Relaxed crystal structures

BaCu2ZrSe4 (C2/m), relaxed in r2SCAN+rVV10:
{"group": "C2/m", "cell": {"a": 13.998, "b": 3.923, "c": 9.064, "beta": 131.24}, "sites": [["Zr", "2a", 0, 0, 0], ["Ba", "2c", 0, 0, 0.5], ["Cu", "4i", 0.3205, 0, 0.0105], ["Se", "4i", 0.5483, 0, 0.2502], ["Se", "4i", 0.2523, 0, 0.2036]]}

BaCu2ThSe4 (C2/m), relaxed in r2SCAN+rVV10:
{"group": "C2/m", "cell": {"a": 14.704, "b": 4.115, "c": 9.42, "beta": 133.2}, "sites": [["Th", "2a", 0, 0, 0], ["Ba", "2c", 0, 0, 0.5], ["Cu", "4i", 0.3167, 0, 0.0059], ["Se", "4i", 0.5443, 0, 0.2604], ["Se", "4i", 0.2607, 0, 0.2008]]}

CsLaCu2Se4 (Pc), relaxed in r2SCAN+rVV10:
{"group": "Pc", "cell": {"a": 11.052, "b": 4.221, "c": 8.658, "beta": 89.43}, "sites": [["Cu", "2a", 0, 0.0393, 0.25], ["Cu", "2a", 0.0202, 0.5273, 0.0748], ["Se", "2a", 0.1664, -0.0192, 0.0723], ["La", "2a", 0.2613, 0.5446, 0.3261], ["Se", "2a", 0.455, 0.0731, 0.3098], ["Se", "2a", 0.4547, 0.4101, 0.0793], ["Cs", "2a", 0.7173, -0.0489, 0.0628], ["Se", "2a", 0.9153, 0.5313, 0.3315]]}

RaCu2ThSe4 (C2/m), relaxed in r2SCAN+rVV10:
{"group": "C2/m", "cell": {"a": 14.778, "b": 4.15, "c": 9.517, "beta": 132.9}, "sites": [["Th", "2a", 0, 0, 0], ["Ra", "2c", 0, 0, 0.5], ["Cu", "4i", 0.3194, 0, 0.0083], ["Se", "4i", 0.5449, 0, 0.2569], ["Se", "4i", 0.2572, 0, 0.1932]]}

CsNaCu2Se4 (P-421m), relaxed in r2SCAN+rVV10:
{"group": "P-42_1m", "cell": {"a": 5.682, "c": 12.835}, "sites": [["Cu", "4d", 0, 0, 0.2157], ["Se", "4e", 0.1524, 0.6524, 0.1315], ["Se", "4e", 0.1495, 0.6495, 0.6956], ["Na", "2c", 0, 0.5, 0.9245], ["Cs", "2c", 0, 0.5, 0.4292]]}

BaCu2HfSe4 (C2/m), relaxed in r2SCAN+rVV10:
{"group": "C2/m", "cell": {"a": 13.972, "b": 3.905, "c": 9.057, "beta": 131.34}, "sites": [["Hf", "2a", 0, 0, 0], ["Ba", "2c", 0, 0, 0.5], ["Cu", "4i", 0.319, 0, 0.011], ["Se", "4i", 0.5481, 0, 0.2478], ["Se", "4i", 0.251, 0, 0.2041]]}

BaCu2ThSe4 (Cm), relaxed in r2SCAN+rVV10:
{"group": "Cm", "cell": {"a": 14.799, "b": 4.185, "c": 9.27, "beta": 131.76}, "sites": [["Th", "2a", 0, 0, 0], ["Ba", "2a", 0.4082, 0, 0.4679], ["Cu", "2a", 0.689, 0, 0.0085], ["Cu", "2a", 0.318, 0, 0.9937], ["Se", "2a", 0.678, 0, 0.2602], ["Se", "2a", 0.3321, 0, 0.7466], ["Se", "2a", 0.9101, 0, 0.1972], ["Se", "2a", 0.0972, 0, 0.8099]]}

BaCu2ThSe4 (P-3m1), relaxed in r2SCAN+rVV10:
{"group": "P-3m1", "cell": {"a": 4.236, "c": 13.374}, "sites": [["Th", "1a", 0, 0, 0], ["Ba", "1b", 0, 0, 0.5], ["Se", "2d", "1/3", "2/3", 0.1177], ["Cu", "2d", "1/3", "2/3", 0.3064], ["Se", "2d", "1/3", "2/3", 0.6583]]}
